Relaxed structures from a DFT study of an O vacancy near the interface of amorphous HfO2 on amorphous InGaZnO4

They can include metastable forms and reference structures, such as a clean host or a free molecule. Learned potentials proposed many of the starting structures, and made any amorphous part.

A periodic cell (Ga20Hf40In20O159Zn20, charge +1, net moment 1 μB), relaxed in r2SCAN:
259
Lattice="11 0 0 0 11 0 0 0 26.3517" pbc="T T T"
O 7.867 1.038 0.052
O 6.052 8.391 0.091
In 1.718 9.306 0.244
O 4.383 5.693 0.433
O 5.169 0.084 0.461
Ga 0.865 4.331 0.717
O 3.439 8.263 0.662
In 9.525 2.159 0.889
O 10.371 5.589 0.887
Zn 5.228 2.021 0.997
O 0.201 7.958 1.124
O 7.604 9.777 1.528
Zn 6.96 7.486 1.583
O 7.169 5.419 1.683
In 4.84 9.572 1.824
In 9.681 9.577 1.848
O 0.737 10.293 1.849
In 1.871 1.046 1.913
O 0.729 2.837 1.98
O 1.834 5.364 1.985
Zn 7.256 0.599 2.073
O 3.65 2.158 2.199
Ga 8.984 5.503 2.224
In 3.621 6.603 2.184
O 8.77 7.453 2.284
O 6.607 2.428 2.363
Ga 0.637 6.765 2.481
O 9.247 0.834 2.623
O 9.206 3.655 2.644
O 5.339 7.746 2.774
O 3.192 10.45 2.829
Zn 2.954 3.783 2.897
Zn 6.162 4.221 2.894
O 1.975 7.826 3.129
O 5.828 10.869 3.404
O 4.492 4.914 3.486
O 10.434 5.926 3.639
Ga 1.612 9.619 3.567
Zn 4.212 0.943 3.721
In 0.083 3.839 3.793
Zn 8.117 2.46 3.853
O 10.294 9.297 3.92
O 1.197 0.617 4.093
O 7.616 6.001 4.521
In 9.065 7.623 4.481
In 10.156 0.369 4.58
O 1.98 3.976 4.57
In 5.74 7.188 4.745
Ga 6.797 10.397 4.869
O 6.743 3.282 5.043
O 3.633 6.84 4.996
O 7.238 8.663 4.991
O 8.129 0.707 5.221
O 10.154 2.587 5.159
O 3.703 1.725 5.405
O 2.038 9.451 5.432
In 3.583 4.829 5.575
Ga 7.219 4.833 5.883
In 1.98 0.631 6.087
Zn 5.386 2.196 6.067
Ga 2.968 8.043 6.163
O 5.928 0.135 6.345
O 5.602 5.617 6.351
O 9.884 7.544 6.423
O 10.927 10.745 6.51
O 4.719 8.525 6.727
Zn 0.346 8.822 6.705
Ga 10.595 3.017 6.895
Ga 7.696 1.046 7.076
O 0.107 4.743 7.14
O 8.314 4.962 7.379
Ga 9.831 6.054 7.426
O 1.76 7.506 7.429
Ga 4.813 10.197 7.479
O 0.939 1.906 7.625
O 3.173 4.526 7.594
O 6.426 2.313 7.713
Zn 5.545 7.021 7.708
O 3.062 10.741 7.74
O 9.14 2.237 7.804
O 8.408 10.593 7.978
Zn 1.636 5.663 8.108
In 10.321 0.405 8.438
O 7.155 7.365 8.737
In 7.721 3.625 8.929
O 0.5 9.549 8.947
O 10.623 6.444 9.126
O 5.658 10.467 9.068
Zn 1.977 2.328 9.153
O 4.381 6.54 9.195
Ga 4.089 4.591 9.261
In 7.482 9.316 9.324
Ga 2.314 10.035 9.298
Zn 5.47 1.476 9.424
O 3.874 2.7 9.547
O 5.978 4.614 9.964
Ga 0.02 8.128 9.985
O 2.36 5.402 10.133
O 3.573 8.957 10.081
O 7.091 2.196 10.308
O 2.076 0.488 10.356
O 9.912 0.845 10.418
In 6.133 6.674 10.49
Ga 3.116 7.153 10.579
Ga 9.776 5.891 10.736
O 8.699 4.417 10.762
O 1.221 2.798 10.904
O 9.379 7.767 10.864
O 6.432 8.702 11.117
Ga 4.896 9.869 11.119
O 1.411 7.878 11.159
In 8.026 0.649 11.3
O 5.085 0.7 11.31
Zn 0.505 0.725 11.504
In 3.374 1.833 11.566
Ga 1.678 4.402 11.658
Zn 6.721 3.472 11.754
O 4.477 6.715 11.889
O 10.964 5.227 11.964
O 3.474 3.9 12.098
In 9.734 3.307 12.506
O 10.952 9.821 12.512
In 8.921 8.705 12.705
O 4.395 9.436 12.85
O 7.929 2.181 12.874
Ga 4.401 5.203 12.921
Ga 1.058 8.316 13.028
O 7.862 10.52 13.043
O 10.82 1.633 13.167
O 6.086 4.484 13.199
O 2.646 0.999 13.33
O 2.054 6.681 13.471
Zn 5.796 8.347 13.484
O 1.296 3.953 13.605
O 7.494 7.543 13.611
O 10.453 7.481 13.639
Zn 10.419 10.865 14.003
O 9.579 4.493 14.185
Hf 0.265 5.689 14.222
Zn 3.404 10.355 14.159
Hf 1.481 2.169 14.461
Hf 7.418 0.981 14.614
O 1.937 8.911 14.671
O 4.255 5.494 14.775
O 5.704 2.291 15.072
Zn 8.37 6.972 15.216
Hf 3.072 7.155 15.239
Hf 5.801 4.296 15.329
O 4.856 8.199 15.284
O 9.007 10.904 15.337
O 0.705 0.31 15.508
O 8.435 2.359 15.746
O 6.106 10.846 15.721
O 2.895 2.631 15.859
O 7.383 5.357 15.884
O 1.613 5.74 15.856
O 0.136 2.754 15.965
O 10.073 6.128 16.008
O 3.396 10.751 16.062
Hf 9.262 4.196 16.259
Hf 4.561 1.31 16.514
Hf 10.016 1.135 16.586
O 7.741 8.258 16.615
Hf 1.409 9.759 16.691
Hf 5.917 9.056 16.771
O 2.532 7.893 17.107
O 10.91 8.303 17.127
O 5.422 4.191 17.31
Hf 1.793 3.345 17.504
Hf 0.662 6.462 17.528
O 10.925 4.368 17.624
O 10.496 10.609 17.843
O 5.282 7.366 17.858
O 5.856 1.423 18.042
O 8.349 4.496 18.03
Hf 9.117 8.779 18.127
Hf 6.752 5.928 18.166
O 9.373 1.99 18.3
O 3.474 2.249 18.266
O 2.284 10.278 18.348
O 5.139 9.867 18.528
O 2.148 5.143 18.564
O 7.973 10.377 18.554
O 1.036 2.009 18.71
O 8.15 7.162 19.037
Hf 3.596 8.48 19.012
Hf 5.214 3.158 19.159
Hf 9.882 3.794 19.331
O 10.612 6.075 19.332
O 1.661 7.734 19.608
Hf 9.681 0.449 19.651
Hf 2.567 0.83 19.693
O 5.873 5.169 19.722
Hf 6.323 0.222 19.763
O 9.997 8.835 19.977
O 6.845 2.437 20.164
O 4.557 1.24 20.372
Hf 1.424 5.745 20.411
O 0.511 0.127 20.599
O 8.663 4.779 20.562
O 4.274 7.513 20.613
O 3.014 9.869 20.593
O 9.7 2.212 20.774
O 4.138 3.796 20.794
O 0.475 4.023 20.754
O 8.128 0.145 20.918
Hf 9.271 6.714 20.884
Hf 0.813 9.087 21.023
O 2.271 1.95 21.407
O 5.984 9.905 21.437
Hf 4.676 5.671 21.62
Hf 7.537 3.51 21.714
O 0.187 7.008 21.734
O 7.873 7.811 21.804
Hf 0.391 2.23 21.899
O 2.565 5.926 22.023
Hf 4.126 2.307 22.333
O 6.529 5.173 22.288
Hf 4.186 9.205 22.264
Hf 7.908 9.752 22.389
O 2.084 8.674 22.591
O 10.069 9.522 22.56
O 4.027 0.194 22.836
O 6.162 2.395 22.862
O 8.992 5.689 22.864
O 5.086 7.366 23.076
O 8.706 2.907 23.25
O 4.159 4.264 23.22
O 0.605 0.798 23.453
O 0.411 3.389 23.528
Hf 7.264 6.706 23.549
Hf 1.527 6.961 23.481
O 8.514 0.107 24
O 7.276 8.738 24.104
O 3.258 2.094 24.295
Hf 9.684 4.422 24.348
Hf 10.392 10.402 24.369
O 3.961 9.243 24.498
O 6.114 0.287 24.561
Hf 7.306 1.978 24.574
O 0.099 6.009 24.617
O 2.95 6.323 24.711
Hf 4.115 0.219 24.874
O 5.899 5.83 24.875
O 0.61 8.612 24.882
Hf 1.195 2.044 25.014
Hf 3.998 4.331 25.191
O 8.484 6.316 25.269
Hf 4.586 7.401 25.311
O 8.238 3.584 25.613
O 5.566 3.049 25.723
Hf 7.264 10.012 25.786
O 10.779 0.791 25.915
O 10.738 3.335 25.919
Hf 10.142 7.261 25.877
O 9.295 9.244 25.906
O 2.259 3.666 26.019
O 2.369 0.371 26.111
Zn 6.858 4.818 26.233

A periodic cell (Ga20Hf40In20O159Zn20), relaxed in r2SCAN:
259
Lattice="11 0 0 0 11 0 0 0 26.3517" pbc="T T T"
O 7.86 1.036 0.046
O 6.059 8.399 0.096
In 1.73 9.315 0.231
O 4.395 5.712 0.431
O 5.163 0.088 0.459
Ga 0.882 4.34 0.731
O 3.446 8.267 0.668
In 9.492 2.189 0.884
O 10.381 5.596 0.887
Zn 5.211 2.029 0.999
O 0.228 7.966 1.107
O 7.629 9.787 1.525
Zn 6.99 7.525 1.602
O 7.193 5.439 1.703
In 4.825 9.578 1.826
In 9.699 9.587 1.842
O 0.736 10.314 1.826
In 1.863 1.061 1.919
O 0.782 2.887 2.032
O 1.869 5.392 1.964
Zn 7.25 0.603 2.052
O 3.649 2.163 2.207
Ga 9.008 5.517 2.244
In 3.663 6.606 2.226
O 6.636 2.444 2.312
O 8.808 7.473 2.277
Ga 0.672 6.775 2.462
O 9.244 0.88 2.657
O 9.232 3.666 2.674
O 5.381 7.769 2.785
O 3.172 10.461 2.823
Zn 2.921 3.78 2.917
Zn 6.191 4.22 2.903
O 1.988 7.841 3.132
O 5.83 10.889 3.389
O 4.502 4.876 3.453
O 10.472 5.947 3.627
Ga 1.578 9.624 3.571
Zn 4.194 0.935 3.727
Zn 8.114 2.449 3.828
In 0.094 3.857 3.855
O 10.371 9.314 3.895
O 1.182 0.66 4.105
O 7.691 6.009 4.537
In 9.154 7.625 4.481
In 10.169 0.38 4.626
O 1.996 4.084 4.614
In 5.84 7.225 4.775
Ga 6.83 10.418 4.834
O 3.731 6.863 4.904
O 7.329 8.701 4.922
O 6.749 3.297 5
O 8.154 0.733 5.228
O 3.705 1.722 5.404
O 10.202 2.783 5.359
O 2.097 9.473 5.408
In 3.688 4.859 5.546
Ga 7.303 4.804 5.885
Zn 5.402 2.174 6.044
In 1.988 0.598 6.112
Ga 3.021 8.04 6.079
O 5.949 0.095 6.318
O 5.687 5.628 6.327
O 9.906 7.522 6.425
O 10.913 10.681 6.497
O 4.764 8.465 6.739
Zn 0.381 8.768 6.798
Ga 7.711 0.978 7.107
Ga 10.585 3.058 7.138
O 1.813 7.421 7.3
O 8.411 4.898 7.389
Ga 4.841 10.155 7.469
O 0.942 1.808 7.607
O 3.307 4.649 7.568
O 6.434 2.271 7.671
Ga 9.014 6.662 7.746
O 3.101 10.693 7.732
O 9.131 2.132 7.846
Zn 5.545 6.945 7.779
O 8.422 10.55 8.02
Zn 1.722 5.682 8.087
O 7.407 7.462 8.198
O 0.231 4.359 8.332
In 10.36 0.312 8.477
O 0.609 9.479 8.843
In 7.731 3.459 8.96
O 5.686 10.476 9.04
Zn 1.91 2.425 9.097
O 10.255 6.678 9.181
Ga 4.168 4.582 9.29
In 7.519 9.207 9.278
Ga 2.367 10.008 9.319
Zn 5.419 1.499 9.377
O 3.814 2.705 9.448
O 4.673 6.497 9.387
O 6.001 4.342 9.993
Ga 10.491 4.997 9.973
O 2.468 5.497 10.115
Ga 10.947 8.211 10.057
O 3.708 9.002 10.107
O 2.011 0.474 10.315
O 7.131 1.941 10.28
O 9.924 0.818 10.441
O 9.042 4.023 10.512
O 9.311 8.869 10.535
Ga 3.294 7.206 10.617
In 6.582 6.332 10.762
O 1.29 2.861 10.897
O 1.455 7.941 11.08
Ga 4.999 10.08 11.105
O 6.853 9.653 11.204
O 4.992 0.92 11.322
In 8.093 0.495 11.379
In 3.206 1.87 11.504
Zn 0.487 0.562 11.556
Ga 1.773 4.465 11.684
O 0.063 5.229 11.722
Zn 6.41 3.054 11.773
O 3.547 3.943 12.033
O 4.559 6.807 12.043
In 9.615 3.231 12.417
In 8.704 8.54 12.486
O 0.218 9.925 12.612
O 4.462 9.552 12.796
O 7.806 2.077 12.912
Ga 4.46 5.205 12.923
Ga 1.068 8.334 12.957
O 10.756 1.644 13.175
O 6.071 4.335 13.179
O 8.352 10.537 13.225
O 2.621 1.027 13.33
O 2.022 6.691 13.42
O 10.386 7.472 13.38
Zn 5.579 8.168 13.421
O 1.322 3.984 13.58
O 7.361 7.581 13.66
Zn 10.246 10.803 13.999
O 9.582 4.462 14.074
Hf 0.208 5.708 14.076
Zn 3.358 10.363 14.1
Hf 1.404 2.173 14.411
Hf 7.463 0.949 14.708
O 1.94 8.87 14.688
O 4.248 5.462 14.775
O 5.709 2.26 15.128
Zn 8.32 7.023 15.204
Hf 3.015 7.11 15.223
Hf 5.8 4.265 15.315
O 4.787 8.161 15.266
O 0.666 0.303 15.524
O 8.96 10.887 15.598
O 8.46 2.386 15.749
O 6.075 10.821 15.72
O 2.858 2.593 15.843
O 7.377 5.351 15.818
O 1.537 5.732 15.788
O 10.043 6.17 15.879
O 0.134 2.785 15.954
O 3.384 10.711 16.03
Hf 9.254 4.235 16.188
Hf 4.518 1.292 16.507
O 7.687 8.252 16.648
Hf 1.419 9.757 16.642
Hf 10.052 1.155 16.655
Hf 5.854 9.039 16.733
O 2.486 7.846 17.107
O 10.87 8.325 17.1
O 5.433 4.214 17.312
Hf 1.763 3.353 17.452
Hf 0.626 6.476 17.467
O 10.887 4.406 17.581
O 5.232 7.364 17.858
O 10.474 10.622 17.933
O 5.82 1.425 18.04
O 8.345 4.537 17.977
Hf 9.094 8.829 18.117
Hf 6.728 5.949 18.156
O 9.331 2.013 18.344
O 3.445 2.274 18.261
O 2.285 10.281 18.321
O 2.114 5.167 18.519
O 5.117 9.866 18.509
O 0.999 1.999 18.64
O 7.949 10.403 18.613
O 8.13 7.186 19.032
Hf 3.569 8.483 18.997
Hf 5.194 3.171 19.142
Hf 9.851 3.831 19.3
O 10.597 6.094 19.304
O 1.643 7.76 19.617
Hf 9.632 0.483 19.688
Hf 2.534 0.838 19.671
O 5.846 5.201 19.714
Hf 6.291 0.227 19.761
O 9.969 8.813 19.986
O 6.82 2.456 20.159
O 4.525 1.244 20.363
Hf 1.407 5.764 20.372
O 8.628 4.806 20.53
O 0.48 0.157 20.608
O 4.25 7.533 20.614
O 2.984 9.887 20.587
O 0.464 4.033 20.715
O 9.656 2.266 20.808
O 4.126 3.806 20.784
Hf 9.256 6.743 20.848
O 8.086 0.184 20.965
Hf 0.789 9.102 21.02
O 2.251 1.97 21.385
O 5.963 9.896 21.43
Hf 4.667 5.677 21.607
Hf 7.552 3.505 21.71
O 0.17 7.011 21.724
O 7.864 7.813 21.81
Hf 0.375 2.259 21.892
O 2.548 5.923 21.998
Hf 4.167 9.204 22.25
Hf 4.112 2.312 22.316
O 6.52 5.167 22.277
Hf 7.887 9.758 22.397
O 2.066 8.676 22.583
O 10.054 9.534 22.555
O 4.014 0.196 22.827
O 6.149 2.401 22.852
O 8.976 5.661 22.859
O 5.076 7.366 23.069
O 4.148 4.272 23.213
O 8.677 2.913 23.291
O 0.588 0.816 23.448
O 0.394 3.406 23.53
Hf 7.259 6.696 23.534
Hf 1.521 6.954 23.459
O 8.5 0.092 24.012
O 7.26 8.73 24.106
O 3.243 2.096 24.276
Hf 9.671 4.433 24.365
Hf 10.386 10.411 24.365
O 3.948 9.247 24.497
O 6.105 0.29 24.553
Hf 7.268 2.001 24.589
O 0.093 6.019 24.609
O 2.95 6.331 24.701
Hf 4.106 0.226 24.861
O 5.898 5.827 24.87
O 0.606 8.624 24.875
Hf 1.188 2.051 25.012
Hf 3.999 4.347 25.185
O 8.487 6.308 25.265
Hf 4.588 7.409 25.316
O 5.558 3.042 25.707
O 8.238 3.585 25.661
Hf 7.265 10.014 25.777
O 10.765 0.805 25.913
O 10.748 3.341 25.94
Hf 10.148 7.269 25.877
O 9.293 9.24 25.9
O 2.264 3.671 26.014
O 2.363 0.385 26.101
Zn 6.874 4.863 26.247

A periodic cell (Ga20Hf40In20O159Zn20, charge +2), relaxed in r2SCAN:
259
Lattice="11 0 0 0 11 0 0 0 26.3517" pbc="T T T"
O 7.837 1.041 0.068
O 6.03 8.408 0.089
In 1.7 9.322 0.238
O 4.378 5.7 0.429
O 5.15 0.099 0.455
Ga 0.858 4.344 0.715
O 3.421 8.278 0.652
In 9.506 2.176 0.878
O 10.36 5.596 0.896
Zn 5.206 2.023 0.993
O 0.196 7.966 1.125
O 7.592 9.775 1.534
Zn 6.962 7.528 1.58
O 7.169 5.457 1.658
In 4.824 9.586 1.813
In 9.675 9.589 1.848
In 1.856 1.06 1.915
O 0.728 10.304 1.856
O 0.717 2.853 1.985
O 1.828 5.387 1.975
Zn 7.244 0.609 2.068
O 3.637 2.172 2.203
Ga 8.974 5.514 2.236
In 3.603 6.634 2.158
O 8.767 7.465 2.295
O 6.568 2.445 2.388
Ga 0.626 6.778 2.489
O 9.23 0.849 2.616
O 9.182 3.667 2.661
Zn 6.108 4.259 2.769
O 5.327 7.76 2.762
O 3.185 10.464 2.828
Zn 2.93 3.808 2.864
O 1.964 7.839 3.145
O 5.818 10.88 3.398
O 4.486 4.941 3.474
Ga 1.617 9.636 3.576
Zn 4.197 0.957 3.724
O 10.428 5.935 3.651
Zn 8.068 2.48 3.848
In 0.06 3.839 3.803
O 10.283 9.302 3.931
O 1.194 0.615 4.11
O 1.969 3.984 4.546
O 7.607 5.986 4.494
In 9.05 7.628 4.478
In 10.147 0.378 4.568
In 5.733 7.168 4.716
Ga 6.781 10.382 4.853
O 3.637 6.871 5.013
O 7.213 8.646 5.017
O 6.768 3.224 5.15
O 8.12 0.681 5.215
O 10.15 2.571 5.171
O 3.687 1.71 5.425
In 3.566 4.847 5.534
O 2.053 9.47 5.455
Ga 7.201 4.837 5.862
In 1.968 0.632 6.12
Zn 5.368 2.174 6.086
Ga 2.968 8.057 6.191
O 5.926 0.113 6.343
O 5.594 5.635 6.344
O 9.844 7.561 6.44
O 10.915 10.734 6.507
Zn 0.345 8.82 6.649
O 4.688 8.545 6.819
Ga 10.568 2.985 6.909
Ga 7.685 1.012 7.054
O 0.076 4.716 7.123
O 8.296 4.986 7.364
Ga 9.834 6.046 7.405
O 1.72 7.495 7.412
O 3.098 4.529 7.524
Ga 4.8 10.239 7.514
O 0.878 1.869 7.687
Zn 5.464 6.995 7.734
O 6.407 2.232 7.762
O 9.113 2.2 7.824
O 3.076 10.818 7.812
O 8.428 10.538 7.914
Zn 1.583 5.66 8.088
In 10.319 0.354 8.445
In 7.68 3.63 8.858
O 7.034 7.318 8.884
O 0.632 9.59 8.969
O 10.614 6.439 9.113
In 7.5 9.255 9.141
O 5.712 10.509 9.074
Ga 3.944 4.513 9.175
O 4.383 6.492 9.233
Zn 1.753 2.285 9.325
Ga 2.404 10.113 9.397
Zn 5.522 1.661 9.467
O 3.665 2.637 9.583
O 5.77 4.34 9.613
Ga 0.151 8.109 9.911
O 2.327 5.41 10.098
O 3.72 9.047 10.142
O 7.326 2.279 10.387
O 9.788 0.354 10.451
O 2.045 0.542 10.508
In 6.252 6.184 10.46
O 8.133 5.051 10.642
Ga 3.246 7.201 10.56
Ga 9.658 6.037 10.728
O 9.475 7.936 10.766
O 0.689 2.939 10.853
Ga 5.151 10.022 11.046
O 1.532 7.892 11.123
O 7.075 9.601 11.132
O 5.265 0.869 11.305
Zn 0.4 0.414 11.547
In 7.962 0.612 11.452
Ga 1.558 4.431 11.547
In 3.478 1.824 11.618
Zn 6.998 3.427 11.93
O 10.819 5.266 11.909
O 4.677 6.688 11.858
O 3.344 3.898 12.053
In 10.094 3.172 12.605
In 8.981 8.746 12.639
O 0.038 9.749 12.623
O 4.673 9.488 12.753
Ga 4.343 5.156 12.881
O 8.165 2.202 12.958
Ga 1.127 8.248 13.012
O 6.022 4.421 13.145
O 0.014 1.419 13.219
O 8.273 10.625 13.289
O 2.909 0.976 13.398
O 2.103 6.596 13.423
O 1.179 3.865 13.491
O 7.564 7.509 13.481
Zn 5.828 8.197 13.461
O 10.49 7.446 13.6
Zn 3.601 10.26 14.138
O 9.608 4.454 14.184
Hf 0.248 5.669 14.207
Zn 10.447 10.769 14.16
Hf 1.62 2.101 14.453
O 2.062 8.86 14.618
O 4.252 5.449 14.729
Hf 7.646 0.966 14.796
O 5.889 2.291 15.124
Zn 8.365 7.016 15.176
Hf 3.097 7.093 15.235
O 4.887 8.146 15.217
Hf 5.808 4.286 15.335
O 0.891 0.305 15.567
O 9.193 10.915 15.636
O 8.658 2.363 15.848
O 3.056 2.656 15.81
O 7.396 5.368 15.814
O 1.611 5.692 15.833
O 6.244 10.849 15.757
O 0.353 2.79 15.918
O 10.084 6.167 15.978
O 3.599 10.648 16.055
Hf 9.247 4.26 16.258
Hf 4.655 1.3 16.499
O 7.734 8.287 16.579
Hf 5.891 9.063 16.746
Hf 1.497 9.701 16.674
Hf 10.279 1.218 16.772
O 2.567 7.842 17.084
O 10.954 8.319 17.094
O 5.436 4.219 17.303
Hf 1.849 3.363 17.427
Hf 0.657 6.452 17.514
O 10.897 4.337 17.611
O 5.266 7.369 17.831
O 8.314 4.515 18.019
O 10.531 10.589 17.965
O 5.879 1.432 18.05
Hf 9.136 8.837 18.09
Hf 6.744 5.954 18.188
O 3.486 2.275 18.259
O 2.357 10.246 18.313
O 1.045 1.873 18.434
O 9.375 1.979 18.399
O 2.136 5.158 18.53
O 5.17 9.851 18.537
O 7.977 10.378 18.618
O 8.153 7.197 19.006
Hf 3.617 8.465 19.012
Hf 5.218 3.172 19.164
Hf 9.849 3.814 19.344
O 10.607 6.074 19.307
O 1.666 7.734 19.586
Hf 9.643 0.436 19.725
Hf 2.567 0.82 19.654
O 5.851 5.201 19.724
Hf 6.313 0.213 19.784
O 9.991 8.81 19.976
O 6.841 2.462 20.172
O 4.55 1.238 20.353
Hf 1.417 5.744 20.391
O 0.518 0.148 20.596
O 8.639 4.813 20.556
O 4.269 7.517 20.62
O 3.002 9.875 20.58
O 0.501 3.986 20.673
O 9.682 2.237 20.836
O 4.138 3.801 20.789
Hf 9.263 6.758 20.856
O 8.083 0.177 20.978
Hf 0.817 9.089 21.003
O 2.268 1.963 21.346
O 5.964 9.895 21.444
Hf 4.665 5.672 21.629
Hf 7.543 3.513 21.731
O 0.182 7.004 21.713
O 7.859 7.816 21.805
Hf 0.4 2.229 21.904
O 2.548 5.92 22.01
Hf 4.115 2.308 22.321
O 6.518 5.171 22.29
Hf 4.168 9.209 22.264
Hf 7.882 9.755 22.416
O 10.046 9.542 22.548
O 2.066 8.673 22.577
O 4.009 0.202 22.826
O 6.146 2.4 22.859
O 8.985 5.684 22.864
O 5.07 7.372 23.077
O 4.144 4.267 23.216
O 8.674 2.915 23.293
O 0.605 0.803 23.452
O 0.403 3.403 23.516
Hf 7.262 6.701 23.538
Hf 1.514 6.957 23.472
O 8.498 0.096 24.027
O 7.264 8.725 24.117
O 3.238 2.098 24.278
Hf 9.675 4.426 24.358
Hf 10.383 10.408 24.366
O 3.941 9.252 24.489
O 6.099 0.282 24.552
Hf 7.268 1.992 24.595
O 0.09 6.017 24.619
O 2.941 6.329 24.704
Hf 4.099 0.228 24.864
O 5.886 5.833 24.864
O 0.596 8.619 24.877
Hf 1.188 2.051 25.016
Hf 3.994 4.338 25.188
O 8.476 6.302 25.272
Hf 4.578 7.412 25.297
O 5.556 3.04 25.711
O 8.244 3.574 25.659
Hf 7.258 10.018 25.786
O 10.762 0.802 25.911
O 10.742 3.346 25.915
Hf 10.135 7.267 25.881
O 9.287 9.244 25.913
O 2.26 3.669 26.027
O 2.354 0.386 26.11
Zn 6.898 4.87 26.201
